Relaxed structures: P-3m1 Sm2O2S(01-11) on Pm-3m SrTiO3(100)

2 cells of Sm2O2S(01-11) on 4 of SrTiO3(100), with [2-1-10] along [010]; the film is strained by +3.8% and +0.3% in the plane and −1.0% along its normal. The learned potential PET-MAD placed the film on the substrate, for up to three pairs of terminations. DFT then relaxed up to 6 Å on each side of the interface, with the rest of the substrate held and the rest of the film rigid, and the same atoms of each slab alone.

The interface (84 O, 12 S, 24 Sm, 20 Sr and 20 Ti atoms), relaxed in r2SCAN+rVV10:
160
Lattice="3.902 0 0 0 15.6079 0 0 0 50.4" pbc="T T F"
O 1.948 1.948 7.691
O 1.948 5.85 7.691
O 1.948 9.752 7.691
O 1.948 13.654 7.691
Sr 0.004 0.002 7.899
Sr 0.004 3.904 7.899
Sr 0.004 7.806 7.899
Sr 0.004 11.708 7.899
O 3.901 1.949 9.637
Ti 1.952 1.952 9.591
O 1.95 3.9 9.636
Ti 1.952 5.854 9.591
O 3.901 5.851 9.637
O 1.95 7.802 9.636
Ti 1.952 9.756 9.591
O 3.901 9.753 9.637
O 1.95 11.704 9.636
Ti 1.952 13.658 9.591
O 3.901 13.655 9.637
O 1.95 15.606 9.636
Sr 0.002 0.001 11.645
O 1.95 1.949 11.602
Sr 0.002 3.903 11.645
O 1.95 5.851 11.602
Sr 0.002 7.805 11.645
O 1.95 9.753 11.602
Sr 0.002 11.707 11.645
O 1.95 13.655 11.602
O 1.951 0 13.537
O 0 1.951 13.537
Ti 1.951 1.951 13.537
O 1.951 3.902 13.537
O 0 5.853 13.537
Ti 1.951 5.853 13.537
O 1.951 7.804 13.537
O 0 9.755 13.537
Ti 1.951 9.755 13.537
O 1.951 11.706 13.537
O 0 13.657 13.537
Ti 1.951 13.657 13.537
Sr 0 0 15.488
O 1.951 1.951 15.488
Sr 0 3.902 15.488
O 1.951 5.853 15.488
Sr 0 7.804 15.488
O 1.951 9.755 15.488
Sr 0 11.706 15.488
O 1.951 13.657 15.488
O 1.951 0 17.439
O 0 1.951 17.439
Ti 1.951 1.951 17.439
O 1.951 3.902 17.439
O 0 5.853 17.439
Ti 1.951 5.853 17.439
O 1.951 7.804 17.439
O 0 9.755 17.439
Ti 1.951 9.755 17.439
O 1.951 11.706 17.439
O 0 13.657 17.439
Ti 1.951 13.657 17.439
Sr 0 0 19.39
O 1.951 1.951 19.39
Sr 0 3.902 19.39
O 1.951 5.853 19.39
Sr 0 7.804 19.39
O 1.951 9.755 19.39
Sr 0 11.706 19.39
O 1.951 13.657 19.39
O 3.85 1.94 21.326
Ti 1.939 1.986 21.33
O 1.936 3.894 21.28
O 0.012 5.854 21.325
Ti 1.972 5.871 21.335
O 0.054 9.744 21.327
Ti 1.962 9.79 21.331
O 1.968 11.698 21.28
Ti 1.926 13.675 21.335
O 3.892 13.658 21.325
O 1.978 7.798 21.403
O 1.925 15.602 21.403
Sr 3.809 0.04 23.315
O 1.778 2.067 23.291
Sr 3.901 3.948 23.282
O 1.98 5.699 23.275
Sr 0.092 7.843 23.315
O 2.125 9.871 23.291
Sr 0 11.752 23.283
O 1.922 13.503 23.275
O 0.036 5.841 25.049
O 3.866 13.646 25.05
O 1.978 7.763 25.114
O 1.923 15.568 25.113
O 3.662 1.916 25.183
Ti 1.798 2.039 25.211
Ti 2.136 5.928 25.181
O 0.24 9.72 25.183
Ti 2.104 9.843 25.211
Ti 1.766 13.732 25.181
O 1.792 3.9 25.561
O 2.11 11.704 25.561
O 1.408 1.642 27.094
O 2.495 9.446 27.094
Sm 3.329 0.584 27.529
Sm 0.573 8.388 27.529
S 2.633 6.157 27.74
S 1.27 13.961 27.739
Sm 1.204 3.778 27.923
Sm 2.699 11.582 27.923
O 3.189 2.767 28.648
O 0.714 10.571 28.648
O 3.088 0.137 29.801
O 0.815 7.941 29.801
Sm 2.79 6.896 30.505
Sm 1.113 14.7 30.505
S 1.003 4.579 30.691
S 2.899 12.383 30.69
Sm 3.059 2.248 30.907
Sm 0.844 10.053 30.907
O 1.097 1.164 31.605
O 2.807 8.968 31.605
O 2.927 6.382 32.773
O 0.976 14.186 32.773
Sm 0.975 5.376 33.434
Sm 2.926 13.18 33.434
S 2.925 2.982 33.675
S 0.974 10.786 33.675
Sm 0.979 0.583 33.915
Sm 2.93 8.386 33.915
O 0.977 7.384 34.575
O 2.928 15.188 34.575
O 0.976 4.813 35.755
O 2.927 12.617 35.755
Sm 2.926 3.808 36.416
Sm 0.975 11.612 36.416
S 0.974 1.414 36.656
S 2.925 9.218 36.656
Sm 0.979 6.818 36.897
Sm 2.93 14.622 36.897
O 2.928 5.816 37.556
O 0.977 13.619 37.556
O 2.927 3.244 38.646
O 0.976 11.048 38.646
Sm 0.975 2.219 39.259
Sm 2.926 10.023 39.259
S 0.972 7.639 39.493
S 2.922 15.443 39.493
Sm 2.928 5.332 39.773
Sm 0.977 13.136 39.773
O 0.977 4.291 40.369
O 2.928 12.095 40.369
O 0.976 1.622 41.408
O 2.927 9.426 41.408
Sm 2.925 0.628 42.073
Sm 0.974 8.432 42.073
Sm 0.977 3.656 42.494
S 2.925 6.198 42.489
Sm 2.928 11.46 42.494
S 0.974 14.002 42.489
O 2.928 2.697 42.999
O 0.977 10.501 42.999

The strained slab of P-3m1 Sm2O2S(01-11) alone (24 O, 12 S and 24 Sm atoms), relaxed in r2SCAN+rVV10:
60
Lattice="3.902 0 0 0 15.6079 0 0 0 28.8" pbc="T T F"
O 0.977 1.852 6.273
O 2.928 9.656 6.272
Sm 2.929 0.827 6.822
Sm 0.978 8.631 6.822
S 2.929 6.186 6.85
S 0.978 13.989 6.85
Sm 0.977 3.936 7.241
Sm 2.928 11.74 7.241
O 2.928 2.912 7.954
O 0.977 10.716 7.954
O 2.928 0.239 9.04
O 0.978 8.043 9.04
Sm 2.929 6.972 9.689
Sm 0.978 14.776 9.689
S 0.977 4.677 9.943
S 2.928 12.481 9.943
Sm 2.929 2.339 10.184
Sm 0.977 10.143 10.184
O 0.977 1.253 10.84
O 2.929 9.057 10.84
O 2.929 6.481 12.007
O 0.978 14.285 12.007
Sm 0.976 5.476 12.669
Sm 2.928 13.28 12.669
S 2.926 3.082 12.909
S 0.975 10.886 12.909
Sm 0.98 0.682 13.149
Sm 2.931 8.486 13.149
O 0.979 7.483 13.809
O 2.93 15.287 13.809
O 0.978 4.913 14.989
O 2.929 12.717 14.989
Sm 2.928 3.907 15.65
Sm 0.976 11.711 15.65
S 0.975 1.513 15.89
S 2.926 9.317 15.89
Sm 0.98 6.917 16.131
Sm 2.931 14.721 16.131
O 2.93 5.915 16.791
O 0.979 13.719 16.791
O 2.928 3.344 17.88
O 0.977 11.148 17.88
Sm 0.977 2.318 18.494
Sm 2.928 10.122 18.494
S 0.973 7.739 18.728
S 2.924 15.543 18.728
Sm 2.929 5.431 19.007
Sm 0.978 13.235 19.007
O 0.978 4.39 19.603
O 2.929 12.194 19.603
O 0.977 1.722 20.642
O 2.928 9.525 20.642
Sm 2.927 0.728 21.307
Sm 0.976 8.531 21.307
Sm 0.978 3.756 21.728
S 2.927 6.298 21.723
Sm 2.929 11.56 21.728
S 0.976 14.102 21.723
O 2.929 2.797 22.233
O 0.978 10.601 22.233

The interface (84 O, 12 S, 24 Sm, 20 Sr and 20 Ti atoms), relaxed in r2SCAN+rVV10:
160
Lattice="3.902 0 0 0 15.6079 0 0 0 50.4" pbc="T T F"
O 1.989 0.035 7.609
O 0.046 1.979 7.615
O 1.989 3.937 7.609
O 0.046 5.881 7.615
O 1.989 7.839 7.609
O 0.046 9.783 7.615
O 1.989 11.741 7.609
O 0.046 13.685 7.615
Ti 1.89 1.905 7.703
Ti 1.89 5.806 7.703
Ti 1.89 9.708 7.703
Ti 1.89 13.61 7.703
Sr 3.867 3.886 9.443
Sr 3.867 7.787 9.443
Sr 3.867 11.69 9.443
Sr 3.867 15.591 9.443
O 1.97 1.957 9.543
O 1.97 5.859 9.543
O 1.97 9.761 9.543
O 1.97 13.663 9.543
O 1.979 0.001 11.494
Ti 1.908 1.948 11.511
O 0.022 1.952 11.494
O 1.979 3.902 11.494
Ti 1.908 5.85 11.511
O 0.022 5.854 11.494
O 1.979 7.804 11.494
O 0.022 9.756 11.494
Ti 1.908 9.752 11.511
O 1.979 11.707 11.494
O 0.022 13.658 11.494
Ti 1.908 13.654 11.511
Sr 0 0 13.433
O 1.951 1.951 13.433
Sr 0 3.902 13.433
O 1.951 5.853 13.433
Sr 0 7.804 13.433
O 1.951 9.755 13.433
Sr 0 11.706 13.433
O 1.951 13.657 13.433
O 1.951 0 15.384
O 0 1.951 15.384
Ti 1.951 1.951 15.384
O 1.951 3.902 15.384
O 0 5.853 15.384
Ti 1.951 5.853 15.384
O 1.951 7.804 15.384
O 0 9.755 15.384
Ti 1.951 9.755 15.384
O 1.951 11.706 15.384
O 0 13.657 15.384
Ti 1.951 13.657 15.384
Sr 0 0 17.335
O 1.951 1.951 17.335
Sr 0 3.902 17.335
O 1.951 5.853 17.335
Sr 0 7.804 17.335
O 1.951 9.755 17.335
Sr 0 11.706 17.335
O 1.951 13.657 17.335
O 1.951 0 19.286
O 0 1.951 19.286
Ti 1.951 1.951 19.286
O 1.951 3.902 19.286
O 0 5.853 19.286
Ti 1.951 5.853 19.286
O 1.951 7.804 19.286
O 0 9.755 19.286
Ti 1.951 9.755 19.286
O 1.951 11.706 19.286
O 0 13.657 19.286
Ti 1.951 13.657 19.286
Sr 0.014 0.004 21.182
O 1.92 1.962 21.231
Sr 3.88 3.898 21.19
O 1.876 5.842 21.226
Sr 3.888 7.808 21.182
O 1.982 9.766 21.231
Sr 0.022 11.702 21.19
O 2.026 13.646 21.226
O 1.983 0.001 23.141
O 1.919 7.805 23.141
Ti 1.945 1.96 23.23
O 3.861 1.972 23.172
O 1.898 3.904 23.192
Ti 1.869 5.845 23.209
O 3.795 5.84 23.151
O 0.041 9.776 23.173
Ti 1.957 9.764 23.23
O 2.004 11.708 23.192
O 0.107 13.644 23.151
Ti 2.033 13.649 23.209
Sr 3.804 7.802 24.832
Sr 0.098 15.606 24.832
Sr 3.818 3.904 24.942
Sr 0.084 11.708 24.942
O 1.664 5.869 25.145
O 2.238 13.673 25.145
O 1.822 1.927 25.171
O 2.081 9.731 25.171
O 3.188 7.39 27.133
O 0.714 15.194 27.133
Sm 1.255 6.318 27.631
Sm 2.647 14.123 27.632
S 3.064 3.972 27.768
S 0.838 11.776 27.768
Sm 0.946 1.678 28.009
Sm 2.955 9.482 28.009
O 2.81 0.67 28.747
O 1.092 8.474 28.747
O 1.071 5.795 29.887
O 2.831 13.599 29.887
Sm 3.01 4.747 30.56
Sm 0.893 12.551 30.56
S 0.969 2.439 30.755
S 2.933 10.243 30.755
Sm 2.864 0.108 30.989
Sm 1.039 7.912 30.989
O 2.991 6.828 31.675
O 0.912 14.632 31.675
O 2.927 4.24 32.84
O 0.976 12.044 32.84
Sm 0.975 3.234 33.501
Sm 2.926 11.038 33.501
S 2.924 0.84 33.741
S 0.973 8.644 33.741
Sm 2.929 6.245 33.982
Sm 0.978 14.049 33.982
O 0.977 5.242 34.641
O 2.928 13.046 34.641
O 0.976 2.671 35.821
O 2.927 10.475 35.821
Sm 2.926 1.666 36.482
Sm 0.975 9.47 36.482
S 2.924 7.076 36.722
S 0.973 14.88 36.722
Sm 0.978 4.676 36.963
Sm 2.929 12.48 36.963
O 2.928 3.674 37.623
O 0.977 11.477 37.623
O 2.926 1.103 38.712
O 0.976 8.906 38.712
Sm 0.975 0.077 39.326
Sm 2.926 7.881 39.326
S 0.971 5.497 39.56
S 2.922 13.301 39.56
Sm 2.928 3.19 39.839
Sm 0.976 10.994 39.839
O 0.977 2.149 40.435
O 2.928 9.953 40.435
O 2.926 7.284 41.474
O 0.975 15.088 41.474
Sm 0.974 6.29 42.139
Sm 2.925 14.094 42.139
Sm 0.977 1.514 42.56
S 2.925 4.056 42.556
Sm 2.928 9.318 42.56
S 0.974 11.86 42.556
O 2.928 0.555 43.066
O 0.977 8.359 43.066
